Relaxed crystal structures

YRh3P2 (C2/m), relaxed in r2SCAN:
{"group": "C2/m", "cell": {"a": 15.686, "b": 3.849, "c": 9.601, "beta": 107.49}, "sites": [["Y", "2a", 0, 0, 0], ["Y", "4i", 0.1541, 0, 0.6929], ["Rh", "2d", 0, 0.5, 0.5], ["Rh", "4i", 0.0408, 0, 0.324], ["Rh", "4i", 0.2226, 0, 0.3942], ["Rh", "4i", 0.3227, 0, 0.048], ["Rh", "4i", 0.3724, 0, 0.7943], ["P", "4i", 0.1988, 0, 0.1333], ["P", "4i", 0.3626, 0, 0.5491], ["P", "4i", 0.4605, 0, 0.2214]]}

SrRh3Sb2 (C2/m), relaxed in r2SCAN:
{"group": "C2/m", "cell": {"a": 17.252, "b": 4.23, "c": 10.404, "beta": 106.76}, "sites": [["Sr", "2a", 0, 0, 0], ["Sr", "4i", 0.1625, 0, 0.7062], ["Rh", "2d", 0, 0.5, 0.5], ["Rh", "4i", 0.045, 0, 0.3343], ["Rh", "4i", 0.2141, 0, 0.3928], ["Rh", "4i", 0.3207, 0, 0.0354], ["Rh", "4i", 0.3773, 0, 0.793], ["Sb", "4i", 0.1929, 0, 0.1262], ["Sb", "4i", 0.3596, 0, 0.5427], ["Sb", "4i", 0.4647, 0, 0.2236]]}

NdRh3Sb2 (C2/m), relaxed in r2SCAN:
{"group": "C2/m", "cell": {"a": 17.184, "b": 4.194, "c": 10.273, "beta": 106.75}, "sites": [["Nd", "2a", 0, 0, 0], ["Nd", "4i", 0.1614, 0, 0.704], ["Rh", "2d", 0, 0.5, 0.5], ["Rh", "4i", 0.0447, 0, 0.3328], ["Rh", "4i", 0.2156, 0, 0.3905], ["Rh", "4i", 0.3213, 0, 0.0408], ["Rh", "4i", 0.3811, 0, 0.8002], ["Sb", "4i", 0.1932, 0, 0.1256], ["Sb", "4i", 0.36, 0, 0.5441], ["Sb", "4i", 0.4621, 0, 0.2223]]}

ThRh3As2 (C2/m), relaxed in r2SCAN:
{"group": "C2/m", "cell": {"a": 16.456, "b": 4.017, "c": 9.923, "beta": 108.03}, "sites": [["Th", "2a", 0, 0, 0], ["Th", "4i", 0.1559, 0, 0.694], ["Rh", "2d", 0, 0.5, 0.5], ["Rh", "4i", 0.0441, 0, 0.3338], ["Rh", "4i", 0.2237, 0, 0.3887], ["Rh", "4i", 0.3214, 0, 0.0434], ["Rh", "4i", 0.3811, 0, 0.8053], ["As", "4i", 0.1976, 0, 0.1286], ["As", "4i", 0.3628, 0, 0.553], ["As", "4i", 0.4614, 0, 0.2225]]}

HoRh3As2 (C2/m), relaxed in r2SCAN:
{"group": "C2/m", "cell": {"a": 16.25, "b": 3.939, "c": 9.76, "beta": 107.43}, "sites": [["Ho", "2a", 0, 0, 0], ["Ho", "4i", 0.1563, 0, 0.6974], ["Rh", "2d", 0, 0.5, 0.5], ["Rh", "4i", 0.0404, 0, 0.3248], ["Rh", "4i", 0.2197, 0, 0.3924], ["Rh", "4i", 0.3203, 0, 0.0458], ["Rh", "4i", 0.3783, 0, 0.7986], ["As", "4i", 0.1952, 0, 0.1298], ["As", "4i", 0.3622, 0, 0.5444], ["As", "4i", 0.459, 0, 0.2192]]}

SrRh3P2 (C2/m), relaxed in r2SCAN:
{"group": "C2/m", "cell": {"a": 15.928, "b": 3.9, "c": 9.808, "beta": 107.46}, "sites": [["Sr", "2a", 0, 0, 0], ["Sr", "4i", 0.1565, 0, 0.6961], ["Rh", "2d", 0, 0.5, 0.5], ["Rh", "4i", 0.0422, 0, 0.3263], ["Rh", "4i", 0.2203, 0, 0.3995], ["Rh", "4i", 0.3204, 0, 0.0386], ["Rh", "4i", 0.3682, 0, 0.7875], ["P", "4i", 0.197, 0, 0.1299], ["P", "4i", 0.3616, 0, 0.5518], ["P", "4i", 0.4645, 0, 0.226]]}

CaRh3P2 (C2/m), relaxed in r2SCAN:
{"group": "C2/m", "cell": {"a": 15.609, "b": 3.857, "c": 9.664, "beta": 107.43}, "sites": [["Ca", "2a", 0, 0, 0], ["Ca", "4i", 0.158, 0, 0.6952], ["Rh", "2d", 0, 0.5, 0.5], ["Rh", "4i", 0.0359, 0, 0.3184], ["Rh", "4i", 0.2191, 0, 0.398], ["Rh", "4i", 0.321, 0, 0.0427], ["Rh", "4i", 0.3713, 0, 0.7909], ["P", "4i", 0.1963, 0, 0.1325], ["P", "4i", 0.3623, 0, 0.5499], ["P", "4i", 0.4594, 0, 0.2201]]}

BaRh3Sb2 (C2/m), relaxed in r2SCAN:
{"group": "C2/m", "cell": {"a": 17.535, "b": 4.287, "c": 10.573, "beta": 105.98}, "sites": [["Ba", "2a", 0, 0, 0], ["Ba", "4i", 0.1612, 0, 0.7083], ["Rh", "2d", 0, 0.5, 0.5], ["Rh", "4i", 0.0504, 0, 0.3401], ["Rh", "4i", 0.215, 0, 0.3931], ["Rh", "4i", 0.3201, 0, 0.0317], ["Rh", "4i", 0.3734, 0, 0.7894], ["Sb", "4i", 0.1936, 0, 0.1247], ["Sb", "4i", 0.3581, 0, 0.5439], ["Sb", "4i", 0.4717, 0, 0.2326]]}

SrRh3Sb2 (C2/m), relaxed in PBEsol:
{"group": "C2/m", "cell": {"a": 17.166, "b": 4.194, "c": 10.304, "beta": 106.92}, "sites": [["Sr", "2a", 0, 0, 0], ["Sr", "4i", 0.163, 0, 0.7067], ["Rh", "2d", 0, 0.5, 0.5], ["Rh", "4i", 0.045, 0, 0.3348], ["Rh", "4i", 0.2135, 0, 0.3924], ["Rh", "4i", 0.3199, 0, 0.0345], ["Rh", "4i", 0.3782, 0, 0.7937], ["Sb", "4i", 0.1924, 0, 0.1262], ["Sb", "4i", 0.3597, 0, 0.541], ["Sb", "4i", 0.4636, 0, 0.2225]]}

SrRh3P2 (C2/m), relaxed in PBEsol:
{"group": "C2/m", "cell": {"a": 15.829, "b": 3.871, "c": 9.72, "beta": 107.69}, "sites": [["Sr", "2a", 0, 0, 0], ["Sr", "4i", 0.1568, 0, 0.6969], ["Rh", "2d", 0, 0.5, 0.5], ["Rh", "4i", 0.0424, 0, 0.3274], ["Rh", "4i", 0.2202, 0, 0.398], ["Rh", "4i", 0.3203, 0, 0.0369], ["Rh", "4i", 0.37, 0, 0.7883], ["P", "4i", 0.1965, 0, 0.1297], ["P", "4i", 0.362, 0, 0.5506], ["P", "4i", 0.4641, 0, 0.2253]]}
